Relaxed surfaces of MnV4Fe3 (P4/mmm)

Miller indices refer to the conventional cell with roughly a = 2.9 Å, c = 11.7 Å. A slab's termination, or an adsorbate's site, needn't be the most stable one. Unless it was free, the lattice is the bulk crystal's, which may come from another functional.

A (001) slab (3 Fe, 1 Mn and 4 V atoms, net moment 7.1 μB), relaxed in r2SCAN with the first 4 atoms held:
8
Lattice="2.9219 0 0 0 2.9219 0 0 0 24.7522" pbc="T T F"
V 0 0 10.081
V 1.461 1.461 11.643
Mn 0 0 13.088
V 1.461 1.461 14.533
Fe 0 0 7.319
Fe 1.461 1.461 8.665
V 0 0 16.133
Fe 1.461 1.461 17.462

A (110) slab (15 Fe, 5 Mn and 20 V atoms, net moment 25.7 μB), relaxed in r2SCAN:
40
Lattice="4.1322 0 0 0 11.6157 0 0 0 22.8244" pbc="T T F"
V 0 1.493 7.113
V 0 10.123 7.113
V 2.066 3.109 7.222
V 2.066 8.507 7.222
Mn 2.066 0 7.292
Fe 0 4.433 7.338
Fe 0 7.182 7.338
Fe 2.066 5.808 7.395
Mn 0 0 9.274
V 2.066 1.484 9.309
V 0 2.991 9.31
Fe 2.066 4.377 9.349
Fe 2.066 7.238 9.349
V 0 8.625 9.31
V 2.066 10.131 9.309
Fe 0 5.808 9.38
Mn 2.066 0 11.412
V 0 1.469 11.412
V 2.066 2.995 11.412
Fe 0 4.38 11.412
Fe 2.066 5.808 11.412
Fe 0 7.235 11.412
V 2.066 8.621 11.412
V 0 10.147 11.412
Fe 0 5.808 13.444
V 2.066 1.484 13.516
V 0 2.991 13.515
Fe 2.066 4.377 13.475
Fe 2.066 7.238 13.475
V 0 8.625 13.515
V 2.066 10.131 13.516
Mn 0 0 13.551
Fe 2.066 5.808 15.43
Mn 2.066 0 15.532
Fe 0 4.433 15.487
Fe 0 7.182 15.487
V 2.066 3.109 15.602
V 2.066 8.507 15.602
V 0 1.493 15.712
V 0 10.123 15.712

A (104) slab (15 Fe, 5 Mn and 20 V atoms, net moment 26.1 μB), relaxed in r2SCAN:
40
Lattice="2.9219 0 0 0 16.4781 0 0 0 22.9453" pbc="T T F"
V 0 5.982 7.213
V 1.461 8.183 7.165
V 1.461 12.404 7.209
V 0 14.561 7.33
Fe 0 1.96 7.432
Mn 0 10.292 7.363
Fe 1.461 0.007 7.534
Fe 1.461 3.986 7.459
V 1.461 6.133 9.341
Mn 0 8.176 9.315
V 0 4.002 9.395
V 1.461 10.284 9.355
V 0 12.437 9.388
Fe 1.461 14.42 9.395
Fe 1.461 1.977 9.479
Fe 0 16.424 9.495
V 1.461 8.172 11.44
V 0 10.315 11.45
Fe 1.461 12.339 11.421
V 0 1.916 11.495
V 1.461 4.059 11.506
Mn 0 6.116 11.473
Fe 0 14.355 11.473
Fe 1.461 16.37 11.525
Fe 1.461 10.254 13.466
Fe 0 12.286 13.45
V 1.461 1.947 13.59
Mn 0 4.055 13.63
V 1.461 6.098 13.604
V 0 8.229 13.551
Fe 1.461 14.289 13.55
V 0 16.273 13.558
Fe 1.461 12.224 15.411
Fe 1.461 8.245 15.486
Fe 0 10.271 15.513
Mn 0 1.939 15.582
V 0 14.149 15.616
V 0 6.249 15.732
V 1.461 16.306 15.736
V 1.461 4.049 15.78

A (103) slab (30 Fe, 10 Mn and 40 V atoms, net moment 50 μB), relaxed in r2SCAN:
80
Lattice="2.9219 0 0 0 29.1042 0 0 0 26.2216" pbc="T T F"
Mn 0 0.103 7.189
V 1.461 27.045 7.379
V 1.461 12.692 7.652
V 0 24.85 7.717
V 0 10.386 7.801
Fe 1.461 22.899 8.227
Fe 1.461 8.394 8.268
Fe 0 6.37 8.525
Fe 0 20.879 8.484
Fe 1.461 18.949 8.845
V 0 2.491 8.941
Fe 1.461 4.44 8.89
V 0 16.991 8.977
V 1.461 0.366 9.228
V 1.461 14.833 9.226
Mn 0 27.36 9.481
Mn 0 12.806 9.615
V 1.461 25.309 9.804
V 1.461 10.771 9.881
V 0 23.189 10.135
V 0 8.656 10.19
Fe 1.461 6.656 10.541
Fe 1.461 21.182 10.491
Fe 0 4.643 10.846
Fe 0 19.169 10.811
Fe 1.461 2.648 11.027
Fe 1.461 17.176 11.034
V 0 0.671 11.334
V 0 15.217 11.36
V 1.461 27.647 11.589
V 1.461 13.109 11.65
Mn 0 25.592 11.885
Mn 0 11.05 11.953
V 1.461 23.534 12.21
V 1.461 8.993 12.274
V 0 6.868 12.546
V 0 21.405 12.489
Fe 1.461 19.418 12.832
Fe 1.461 4.876 12.869
Fe 0 2.876 13.111
Fe 0 17.428 13.111
Fe 1.461 0.876 13.353
Fe 1.461 15.438 13.39
V 0 13.451 13.733
V 0 27.988 13.676
V 1.461 25.863 13.948
V 1.461 11.322 14.011
Mn 0 9.264 14.337
Mn 0 23.806 14.268
V 1.461 7.209 14.633
V 1.461 21.747 14.571
V 0 5.081 14.887
V 0 19.639 14.861
Fe 1.461 3.104 15.194
Fe 1.461 17.68 15.188
Fe 0 1.109 15.375
Fe 0 15.687 15.411
Fe 1.461 13.674 15.73
Fe 1.461 28.2 15.681
V 0 26.2 16.032
V 0 11.667 16.087
V 1.461 24.085 16.34
V 1.461 9.547 16.418
Mn 0 22.05 16.607
Mn 0 7.495 16.74
V 1.461 5.385 16.993
V 1.461 20.023 16.996
V 0 17.865 17.245
Fe 1.461 1.311 17.332
V 0 3.261 17.28
Fe 1.461 15.907 17.376
Fe 0 13.977 17.738
Fe 0 28.486 17.697
Fe 1.461 11.957 17.995
Fe 1.461 26.461 17.954
V 0 24.47 18.42
V 0 10.006 18.505
V 1.461 22.164 18.57
V 1.461 7.811 18.843
Mn 0 5.648 19.032

A (100) slab (12 Fe, 4 Mn and 16 V atoms, net moment 22.3 μB), relaxed in r2SCAN with the first 16 atoms held:
32
Lattice="2.9219 0 0 0 11.6157 0 0 0 24.7867" pbc="T T F"
Mn 0 0 10.202
V 0 3.007 10.202
Fe 0 5.808 10.202
V 0 8.609 10.202
V 1.461 1.445 11.663
Fe 1.461 4.384 11.663
Fe 1.461 7.231 11.663
V 1.461 10.17 11.663
Mn 0 0 13.124
V 0 3.007 13.124
Fe 0 5.808 13.124
V 0 8.609 13.124
V 1.461 1.445 14.585
Fe 1.461 4.384 14.585
Fe 1.461 7.231 14.585
V 1.461 10.17 14.585
Mn 0 0 7.154
V 0 3.146 7.231
V 0 8.469 7.231
Fe 0 5.808 7.357
V 1.461 1.503 8.674
Fe 1.461 4.404 8.739
Fe 1.461 7.212 8.739
V 1.461 10.113 8.674
Fe 0 5.808 16.046
Mn 0 0 16.109
V 0 2.976 16.095
V 0 8.64 16.095
Fe 1.461 4.403 17.41
Fe 1.461 7.212 17.41
V 1.461 1.429 17.563
V 1.461 10.187 17.563

A (101) slab (24 Fe, 8 Mn and 32 V atoms, net moment 45 μB), relaxed in r2SCAN:
64
Lattice="2.9219 0 0 0 23.9552 0 0 0 25.8946" pbc="T T F"
Fe 0 5.721 7.393
V 1.461 1.233 7.471
V 1.461 13.263 7.51
V 0 8.315 7.896
V 0 20.334 7.965
Fe 1.461 3.96 8.331
Fe 1.461 16.019 8.471
Mn 0 11.334 8.569
Mn 0 23.284 8.569
Fe 1.461 6.68 9.047
Fe 1.461 18.646 9.043
V 0 2.209 9.323
V 0 14.233 9.349
V 1.461 9.485 9.687
V 1.461 21.434 9.689
Fe 0 4.935 10.129
Fe 0 16.925 10.182
V 1.461 0.358 10.393
V 1.461 12.36 10.407
V 0 7.645 10.805
V 0 19.602 10.803
Fe 1.461 3.187 11.124
Fe 1.461 15.169 11.193
Mn 0 10.554 11.491
Mn 0 22.52 11.496
Fe 1.461 5.954 11.873
Fe 1.461 17.919 11.933
V 0 1.487 12.205
V 0 13.462 12.235
V 1.461 8.776 12.603
V 1.461 20.743 12.607
Fe 0 4.208 12.918
Fe 0 16.183 12.976
V 1.461 11.615 13.292
V 1.461 23.603 13.288
V 0 6.929 13.66
V 0 18.904 13.689
Fe 1.461 2.473 13.961
Fe 1.461 14.437 14.022
Mn 0 9.837 14.403
Mn 0 21.826 14.398
Fe 1.461 5.222 14.701
Fe 1.461 17.204 14.771
V 0 0.79 15.092
V 0 12.746 15.09
V 1.461 8.031 15.488
V 1.461 20.034 15.502
Fe 0 3.466 15.712
Fe 0 15.456 15.766
V 1.461 10.906 16.208
V 1.461 22.912 16.205
V 0 6.158 16.545
V 0 18.182 16.571
Fe 1.461 13.711 16.847
Fe 1.461 1.745 16.851
Mn 0 9.057 17.326
Mn 0 21.063 17.325
Fe 1.461 4.372 17.423
Fe 1.461 16.431 17.563
V 0 0.057 17.93
V 0 12.076 17.998
V 1.461 7.129 18.385
V 1.461 19.159 18.424
Fe 0 14.67 18.501

A (111) slab (36 Fe, 12 Mn and 48 V atoms, net moment 64.2 μB), relaxed in r2SCAN:
96
Lattice="4.1322 0 0 0 23.5961 0 0 0 26.7651" pbc="T T F"
Fe 0 5.581 7.516
Fe 2.066 7.132 7.605
V 0 8.411 7.698
Fe 0 18.794 7.73
V 2.066 20.186 7.746
V 2.066 10.037 7.858
V 0 21.781 7.859
Mn 0 11.455 8.294
Mn 2.066 23.217 8.27
V 0 1.127 8.372
V 2.066 12.963 8.385
V 2.066 2.726 8.734
V 0 14.55 8.776
Fe 2.066 15.827 9.097
Fe 0 3.927 9.189
Fe 2.066 5.344 9.249
Fe 0 6.755 9.547
Fe 0 17.145 9.47
Fe 2.066 18.513 9.531
V 2.066 8.142 9.759
V 0 19.907 9.79
V 0 9.626 10.023
V 2.066 21.385 10.017
Mn 2.066 11.101 10.244
Mn 0 22.867 10.233
V 2.066 0.737 10.519
V 0 12.555 10.543
V 0 2.2 10.804
V 2.066 14.041 10.804
Fe 2.066 3.592 11.057
Fe 0 15.39 11.108
Fe 0 5.001 11.381
Fe 2.066 16.796 11.392
Fe 2.066 6.403 11.579
Fe 0 18.205 11.649
V 0 7.763 11.832
V 2.066 19.558 11.853
V 2.066 9.282 12.102
V 0 21.077 12.118
Mn 0 10.721 12.339
Mn 2.066 22.509 12.332
V 0 0.342 12.604
V 2.066 12.155 12.61
V 2.066 1.862 12.847
V 0 13.667 12.888
Fe 0 3.227 13.101
Fe 2.066 15.027 13.129
Fe 2.066 4.633 13.353
Fe 0 16.43 13.412
Fe 0 6.036 13.636
Fe 2.066 17.836 13.664
V 2.066 7.397 13.877
V 0 19.201 13.918
V 0 8.909 14.155
V 2.066 20.721 14.161
Mn 2.066 10.343 14.426
Mn 0 22.15 14.434
V 2.066 23.582 14.647
V 0 11.782 14.663
V 0 1.505 14.912
V 2.066 13.3 14.933
Fe 2.066 2.858 15.116
Fe 0 14.661 15.186
Fe 0 4.267 15.373
Fe 2.066 16.062 15.384
Fe 2.066 5.674 15.657
Fe 0 17.472 15.708
V 0 7.023 15.961
V 2.066 18.864 15.961
V 2.066 8.508 16.222
V 0 20.326 16.246
Mn 0 9.962 16.521
Mn 2.066 21.792 16.533
V 2.066 11.437 16.742
V 0 23.274 16.748
V 2.066 1.157 16.975
V 0 12.921 17.006
Fe 0 2.55 17.234
Fe 2.066 14.309 17.218
Fe 2.066 3.918 17.295
Fe 0 15.719 17.516
Fe 2.066 17.136 17.576
Fe 0 5.236 17.668
V 2.066 6.513 17.989
V 0 18.337 18.031
V 0 8.101 18.38
V 2.066 19.937 18.393
Mn 2.066 9.608 18.471
Mn 0 21.442 18.495
V 0 11.026 18.907
V 2.066 22.879 18.906
V 0 0.877 19.019
Fe 2.066 2.269 19.035
V 2.066 12.652 19.067
Fe 0 13.932 19.16
Fe 2.066 15.482 19.249

A (102) slab (12 Fe, 4 Mn and 16 V atoms, net moment 20.7 μB), relaxed in r2SCAN with the first 12 atoms held:
32
Lattice="2.9219 0 0 0 13.0029 0 0 0 24.3452" pbc="T T F"
V 0 5.064 10.493
V 0 11.75 10.586
Fe 1.461 3.177 11.179
V 1.461 9.698 11.189
Fe 0 1.249 11.845
Mn 0 7.75 11.845
V 1.461 5.802 12.5
Fe 1.461 12.323 12.51
V 0 3.751 13.104
V 0 10.436 13.196
Fe 1.461 1.864 13.79
V 1.461 8.385 13.799
V 1.461 8.66 7.317
Fe 1.461 2.065 7.44
V 0 6.399 7.826
V 0 0.101 7.919
V 1.461 11.022 8.528
Fe 1.461 4.489 8.575
Mn 0 9.065 9.238
Fe 0 2.556 9.272
V 1.461 7.094 9.819
Fe 1.461 0.628 9.891
Fe 0 12.953 14.413
Mn 0 6.444 14.527
V 1.461 4.438 15.13
Fe 1.461 11.012 15.103
V 0 2.426 15.805
V 0 9.169 15.843
Fe 1.461 0.52 16.284
V 1.461 7.116 16.565
Fe 0 11.647 16.925
Mn 0 5.048 17.104

A (118) slab (27 Fe, 9 Mn and 36 V atoms, net moment 46.7 μB), relaxed in r2SCAN:
72
Lattice="4.1322 0 0 0 20.2022 0 0 0 24.2325" pbc="T T F"
V 0 4.798 7.212
V 0 7.412 7.226
Mn 0 9.971 7.33
V 0 12.648 7.317
Fe 0 2.224 7.507
V 0 15.174 7.467
Fe 0 19.971 7.502
Fe 0 17.536 7.642
V 2.066 3.202 8.42
V 2.066 5.827 8.419
V 2.066 11.037 8.418
Mn 2.066 8.388 8.462
Fe 2.066 0.743 8.566
V 2.066 13.623 8.613
Fe 2.066 16.069 8.618
Fe 2.066 18.49 8.592
V 0 4.14 9.649
Mn 0 6.667 9.595
V 0 1.553 9.709
V 0 9.237 9.657
V 0 11.855 9.726
Fe 0 14.337 9.761
Fe 0 19.268 9.823
Fe 0 16.781 9.85
V 2.066 7.494 10.843
V 2.066 2.471 10.926
Mn 2.066 4.976 10.859
V 2.066 10.133 10.901
Fe 2.066 12.619 10.917
V 2.066 20.087 10.936
Fe 2.066 15.101 10.98
Fe 2.066 17.604 11.013
Mn 0 3.298 12.116
V 0 5.795 12.052
V 0 8.407 12.075
Fe 0 10.911 12.053
Fe 0 13.399 12.116
V 0 0.8 12.181
Fe 0 15.887 12.179
V 0 18.391 12.157
Fe 2.066 9.194 13.22
V 2.066 4.124 13.307
V 2.066 6.711 13.297
Fe 2.066 11.697 13.253
Fe 2.066 14.179 13.316
V 2.066 16.665 13.331
Mn 2.066 1.62 13.374
V 2.066 19.304 13.389
Fe 0 7.529 14.41
Fe 0 10.017 14.382
V 0 5.042 14.523
Fe 0 12.46 14.471
V 0 14.943 14.506
V 0 2.456 14.583
V 0 17.561 14.575
Mn 0 20.131 14.638
Fe 2.066 8.307 15.641
Fe 2.066 10.729 15.614
V 2.066 13.174 15.62
Fe 2.066 5.853 15.666
V 2.066 0.769 15.813
V 2.066 3.394 15.813
V 2.066 15.761 15.814
Mn 2.066 18.41 15.771
Fe 0 9.262 16.591
Fe 0 4.372 16.726
Fe 0 6.827 16.731
V 0 11.624 16.766
V 0 14.15 16.916
Mn 0 16.826 16.903
V 0 1.798 17.021
V 0 19.386 17.007

A (214) slab (27 Fe, 9 Mn and 36 V atoms, net moment 47.7 μB), relaxed in r2SCAN:
72
Lattice="6.5336 0 0 2.6134 12.7375 0 0 0 24.1778" pbc="T T F"
V 0.652 3.085 7.215
V 5.763 12.68 7.236
Mn 5.13 1.482 7.31
V 2.549 4.885 7.271
V 3.916 10.837 7.312
Fe 4.458 6.421 7.43
Fe 6.371 8.039 7.437
Fe 8.405 9.381 7.527
V 0.676 0.487 8.391
V 4.585 3.751 8.388
V 6.519 5.468 8.366
Mn 2.618 2.135 8.495
Fe 1.958 6.971 8.49
V 7.843 11.575 8.475
Fe 3.942 8.508 8.559
Fe 5.907 10.094 8.562
Mn 6.536 2.684 9.612
V 1.947 4.3 9.635
V 4.569 1.05 9.668
V 3.916 5.935 9.652
Fe 5.875 7.493 9.717
Fe 3.27 10.599 9.682
V 5.218 12.145 9.68
Fe 7.844 9.055 9.772
V 1.948 1.612 10.884
Mn 3.924 3.218 10.862
V 5.881 4.815 10.858
V 7.843 6.484 10.859
Fe 3.277 8.013 10.919
Fe 5.224 9.588 10.928
Fe 7.184 11.155 10.882
V 2.607 12.677 10.886
V 3.922 0.487 12.102
V 5.877 2.16 12.091
Mn 1.307 3.754 12.089
V 3.27 5.347 12.087
V 5.225 7.02 12.075
Fe 7.193 8.553 12.119
Fe 2.613 10.122 12.089
Fe 4.568 11.692 12.059
Fe 6.536 10.656 13.249
V 1.304 1.023 13.318
V 3.266 2.692 13.32
Mn 5.223 4.289 13.316
V 7.199 5.895 13.294
V 2.62 7.568 13.292
Fe 4.577 9.09 13.296
Fe 8.483 12.232 13.259
Fe 3.916 11.189 14.406
Fe 3.272 0.014 14.461
V 5.231 1.572 14.526
V 0.666 3.207 14.543
V 4.578 6.457 14.51
V 6.543 8.099 14.498
Fe 8.49 9.645 14.496
Mn 2.611 4.823 14.566
Fe 5.853 10.151 15.615
Fe 7.819 11.736 15.619
Fe 0.656 0.536 15.688
Mn 6.529 5.372 15.683
V 3.917 8.669 15.703
V 2.628 2.039 15.812
V 4.562 3.756 15.79
V 1.938 7.02 15.787
Fe 4.689 1.086 16.747
Fe 3.356 10.864 16.651
Fe 5.389 12.206 16.741
V 6.598 2.623 16.907
Mn 4.017 6.025 16.868
V 5.997 7.565 16.942
V 7.844 9.408 16.866
V 1.962 4.422 16.962

A (112) slab (18 Fe, 6 Mn and 24 V atoms, net moment 31.9 μB), relaxed in r2SCAN:
48
Lattice="4.1322 0 0 0 12.3288 0 0 0 26.1704" pbc="T T F"
V 0 3.027 7.318
V 0 10.278 7.738
Fe 2.066 4.266 7.852
Mn 2.066 11.72 8.196
Fe 0 5.498 8.311
V 0 0.728 8.606
Fe 2.066 6.818 8.687
V 2.066 2.189 9.116
V 0 8.051 9.151
V 2.066 9.543 9.533
Fe 0 3.454 9.68
Mn 0 10.924 10.086
Fe 2.066 4.791 10.202
V 2.066 0.009 10.608
Fe 0 6.116 10.675
V 0 1.447 11.115
V 2.066 7.435 11.103
Fe 2.066 2.754 11.603
V 0 8.88 11.603
Fe 0 4.084 12.142
Mn 2.066 10.255 12.075
Fe 2.066 5.437 12.617
V 0 11.617 12.588
V 2.066 0.743 13.085
V 0 6.739 13.085
Fe 0 2.044 13.554
V 2.066 8.193 13.582
Fe 2.066 3.397 14.028
Mn 0 9.555 14.095
Fe 0 4.728 14.567
V 2.066 10.93 14.568
V 0 0.047 15.068
V 2.066 6.035 15.056
Fe 2.066 1.365 15.496
V 0 7.472 15.562
Fe 0 2.691 15.968
Mn 2.066 8.886 16.084
Fe 2.066 4.027 16.491
V 0 10.267 16.637
V 2.066 11.759 17.019
V 0 5.292 17.055
Fe 0 0.664 17.484
V 2.066 6.753 17.565
Fe 2.066 1.984 17.859
Mn 0 8.09 17.974
Fe 0 3.215 18.318
V 2.066 9.532 18.432
V 2.066 4.455 18.852

A (210) slab (24 Fe, 8 Mn and 32 V atoms, net moment 41.5 μB), relaxed in r2SCAN with the first 24 atoms held:
64
Lattice="6.5336 0 0 0 11.6157 0 0 0 24.3604" pbc="T T F"
V 3.267 1.445 10.547
Fe 3.267 4.384 10.547
Fe 3.267 7.231 10.547
V 3.267 10.17 10.547
Mn 5.227 0 11.2
V 5.227 3.007 11.2
Fe 5.227 5.808 11.2
V 5.227 8.609 11.2
V 0.653 1.445 11.854
Fe 0.653 4.384 11.854
Fe 0.653 7.231 11.854
V 0.653 10.17 11.854
Mn 2.613 0 12.507
V 2.613 3.007 12.507
Fe 2.613 5.808 12.507
V 2.613 8.609 12.507
V 4.574 1.445 13.16
Fe 4.574 4.384 13.16
Fe 4.574 7.231 13.16
V 4.574 10.17 13.16
Mn 0 0 13.814
V 0 3.007 13.814
Fe 0 5.808 13.814
V 0 8.609 13.814
Mn 6.445 0 7.208
V 6.504 3.128 7.254
V 6.504 8.487 7.254
Fe 6.374 5.808 7.425
V 2.016 1.513 7.8
V 2.016 10.103 7.8
Fe 1.908 4.445 7.991
Fe 1.908 7.17 7.991
V 3.919 3.114 8.527
V 3.919 8.502 8.527
Mn 3.922 0 8.566
Fe 3.947 5.808 8.596
V 5.869 1.51 9.159
V 5.869 10.105 9.159
Fe 5.882 4.397 9.264
Fe 5.882 7.219 9.264
Mn 1.316 0 9.786
V 1.318 2.986 9.862
Fe 1.313 5.808 9.933
V 1.318 8.629 9.862
V 1.958 1.481 14.502
Fe 1.95 4.375 14.465
Fe 1.95 7.241 14.465
V 1.958 10.135 14.502
V 3.929 2.992 15.138
Fe 3.897 5.808 15.069
V 3.929 8.624 15.138
Mn 3.909 0 15.162
Fe 5.88 4.428 15.785
Fe 5.88 7.187 15.785
V 5.859 1.438 15.861
V 5.859 10.178 15.861
Fe 1.342 5.808 16.338
Mn 1.363 0 16.49
V 1.316 3.024 16.485
V 1.316 8.592 16.485
Fe 3.291 4.416 16.938
Fe 3.291 7.2 16.938
V 3.421 1.491 17.13
V 3.421 10.125 17.13

A (203) slab (24 Fe, 8 Mn and 32 V atoms, net moment 43.1 μB), relaxed in r2SCAN with the first 24 atoms held:
64
Lattice="2.9219 0 0 0 24.8302 0 0 0 25.3708" pbc="T T F"
V 1.461 23.604 10.705
Fe 0 3.371 10.878
V 1.461 7.968 11.051
V 0 12.65 11.256
Fe 1.461 17.118 11.381
Mn 0 21.736 11.562
Fe 1.461 1.523 11.743
V 0 5.991 11.867
V 1.461 10.673 12.072
Fe 0 15.27 12.245
V 1.461 19.868 12.418
V 0 24.549 12.623
Fe 1.461 4.187 12.748
Mn 0 8.805 12.928
Fe 1.461 13.423 13.109
V 0 17.891 13.234
V 1.461 22.572 13.439
Fe 0 2.339 13.612
V 1.461 6.937 13.785
V 0 11.618 13.99
Fe 1.461 16.086 14.114
Mn 0 20.704 14.295
Fe 1.461 0.492 14.476
V 0 4.96 14.601
Fe 1.461 6.158 7.402
Mn 0 10.981 7.403
Fe 1.461 15.634 7.798
V 0 19.995 7.758
V 1.461 24.77 7.884
V 1.461 8.955 8.145
Fe 0 4.335 8.197
V 0 13.737 8.432
Fe 1.461 18.185 8.64
Mn 0 22.811 8.747
Fe 1.461 2.532 9.024
V 0 7.038 9.102
V 1.461 11.77 9.304
Fe 0 16.319 9.556
V 1.461 20.876 9.615
V 0 0.727 9.844
Fe 1.461 5.208 10.018
Mn 0 9.839 10.124
Fe 1.461 14.459 10.358
V 0 18.931 10.49
V 1.461 9.658 14.854
Fe 0 14.24 14.948
V 1.461 18.805 15.173
Fe 1.461 3.129 15.443
V 0 23.519 15.364
Mn 0 7.758 15.685
Fe 1.461 12.393 15.854
V 0 16.855 16.021
V 1.461 21.555 16.231
Fe 0 1.351 16.372
V 1.461 5.857 16.588
V 0 10.586 16.793
Fe 1.461 15.017 16.833
Mn 0 19.6 17.114
Fe 1.461 24.263 17.17
V 0 3.675 17.308
V 1.461 8.407 17.537
Fe 0 13.178 17.597
V 1.461 17.627 17.978
V 0 22.441 18.066

A (113) slab (36 Fe, 12 Mn and 48 V atoms, net moment 63.4 μB), relaxed in r2SCAN:
96
Lattice="4.1322 0 0 0 26.332 0 0 0 25.4969" pbc="T T F"
V 2.066 23.146 7.389
Fe 0 4.992 7.486
V 0 9.937 7.525
V 2.066 2.002 7.711
V 0 15.093 7.848
Fe 2.066 6.427 7.954
Fe 0 19.407 8.125
Mn 2.066 11.321 8.172
Mn 0 24.408 8.176
Fe 0 2.917 8.574
V 0 7.527 8.583
Fe 2.066 16.209 8.574
V 2.066 20.701 8.57
V 2.066 25.762 8.7
V 0 12.581 8.772
Fe 2.066 4.212 9.022
V 2.066 8.974 9.164
V 0 22.082 9.198
Fe 0 17.286 9.271
V 0 0.742 9.495
V 2.066 13.955 9.513
Fe 0 5.403 9.815
Fe 2.066 18.564 9.769
Mn 0 10.248 9.932
Mn 2.066 23.402 9.88
Fe 2.066 1.959 10.17
Fe 0 15.101 10.273
V 2.066 6.652 10.414
V 0 19.79 10.448
V 0 24.717 10.634
V 2.066 11.567 10.654
Fe 0 3.184 10.971
Fe 2.066 16.347 11.007
V 0 8 11.122
V 2.066 21.14 11.125
V 2.066 26.073 11.31
V 0 12.902 11.377
Fe 2.066 4.449 11.605
Fe 0 17.605 11.694
Mn 2.066 9.289 11.801
Mn 0 22.438 11.789
Fe 0 0.957 12.002
Fe 2.066 14.123 12.053
V 0 5.661 12.28
V 2.066 18.827 12.317
V 0 10.558 12.514
V 2.066 23.715 12.486
Fe 2.066 2.212 12.703
Fe 0 15.366 12.794
V 2.066 7.02 12.983
V 0 20.195 13.011
V 2.066 11.917 13.217
V 0 25.083 13.18
Fe 0 3.455 13.444
Fe 2.066 16.62 13.495
Mn 0 8.289 13.696
Mn 2.066 21.472 13.708
Fe 2.066 26.304 13.803
Fe 0 13.128 13.892
V 2.066 4.675 14.12
V 0 17.837 14.187
V 2.066 9.578 14.374
V 0 22.77 14.372
Fe 0 1.231 14.49
Fe 2.066 14.394 14.526
V 0 6.011 14.843
V 2.066 19.193 14.863
V 2.066 24.12 15.049
V 0 10.926 15.083
Fe 2.066 2.477 15.224
Fe 0 15.619 15.327
Mn 2.066 7.33 15.565
Mn 0 20.508 15.617
Fe 2.066 12.175 15.682
Fe 0 25.346 15.728
V 0 3.623 15.984
V 2.066 16.836 16.002
Fe 2.066 0.291 16.226
V 0 8.604 16.333
V 2.066 21.828 16.299
Fe 0 13.365 16.475
V 2.066 4.997 16.725
V 0 18.148 16.797
Fe 0 1.369 16.923
V 2.066 10.05 16.914
Fe 2.066 14.661 16.923
V 0 23.209 16.927
Mn 0 6.257 17.325
Mn 2.066 19.502 17.321
Fe 2.066 24.503 17.372
Fe 0 11.151 17.543
V 2.066 2.484 17.649
V 0 15.576 17.786
V 2.066 7.641 17.971
Fe 2.066 12.586 18.011
V 0 20.764 18.108

A (201) slab (24 Fe, 8 Mn and 32 V atoms, net moment 44.1 μB), relaxed in r2SCAN with the first 24 atoms held:
64
Lattice="2.9219 0 0 0 23.4145 0 0 0 25.9787" pbc="T T F"
Mn 0 11.16 10.904
V 1.461 0.887 11.084
V 0 14.144 11.279
Fe 1.461 3.803 11.451
Fe 0 16.923 11.629
Fe 1.461 6.628 11.806
V 0 19.702 11.978
V 1.461 9.544 12.173
Mn 0 22.685 12.353
V 1.461 12.412 12.534
V 0 2.254 12.729
Fe 1.461 15.328 12.901
Fe 0 5.033 13.078
Fe 1.461 18.153 13.256
V 0 7.812 13.428
V 1.461 21.069 13.623
Mn 0 10.796 13.803
V 1.461 0.522 13.983
V 0 13.779 14.178
Fe 1.461 3.439 14.35
Fe 0 16.558 14.528
Fe 1.461 6.263 14.705
V 0 19.337 14.877
V 1.461 9.179 15.072
Fe 0 5.822 7.405
Fe 1.461 18.857 7.543
V 0 8.428 7.581
V 1.461 21.824 7.763
Mn 0 11.551 7.89
V 1.461 1.248 8.144
V 0 14.688 8.349
Fe 1.461 4.18 8.555
Fe 0 17.219 8.727
Fe 1.461 6.983 8.932
V 0 20.077 9.027
V 1.461 9.87 9.212
Mn 0 23.054 9.387
V 1.461 12.849 9.579
V 0 2.593 9.795
Fe 1.461 15.706 10.027
Fe 0 5.39 10.214
Fe 1.461 18.504 10.356
V 0 8.183 10.535
V 1.461 21.424 10.702
Mn 0 22.309 15.311
V 1.461 12.057 15.453
V 0 1.888 15.649
Fe 1.461 14.976 15.8
Fe 0 4.661 15.954
Fe 1.461 17.772 16.13
V 0 7.457 16.377
V 1.461 20.619 16.595
Mn 0 10.423 16.768
V 1.461 0.195 16.97
V 0 13.402 17.128
Fe 1.461 3.078 17.272
Fe 0 16.258 17.429
Fe 1.461 5.822 17.51
V 0 18.784 17.814
V 1.461 8.809 18.015
Mn 0 21.897 18.301
V 1.461 11.653 18.389
V 0 1.547 18.535
Fe 1.461 14.621 18.614
